Relaxed surfaces of VCuS3 (Pnma)

Miller indices refer to the conventional cell with roughly a = 9.2 Å, b = 3.4 Å, c = 11.8 Å. A slab's termination, or an adsorbate's site, needn't be the most stable one. Unless it was free, the lattice is the bulk crystal's, which may come from another functional.

A (001) slab (4 Cu, 12 S and 4 V atoms), relaxed in r2SCAN:
20
Lattice="3.3556 0 0 0 9.3548 0 0 0 23.8718" pbc="T T F"
S 0.839 5.478 7.23
S 0.839 2.412 7.263
V 2.517 3.943 7.867
S 2.517 8.702 8.261
Cu 0.839 7.244 8.604
Cu 0.839 2.522 9.494
S 2.517 3.963 9.991
V 2.517 8.382 10.408
S 0.839 0.741 10.839
S 0.839 6.837 10.791
S 2.517 8.614 13.033
S 2.517 2.517 13.081
V 0.839 0.973 13.464
S 0.839 5.391 13.881
Cu 2.517 6.832 14.378
Cu 2.517 2.111 15.268
S 0.839 0.653 15.611
V 0.839 5.412 16.004
S 2.517 3.877 16.641
S 2.517 6.943 16.609
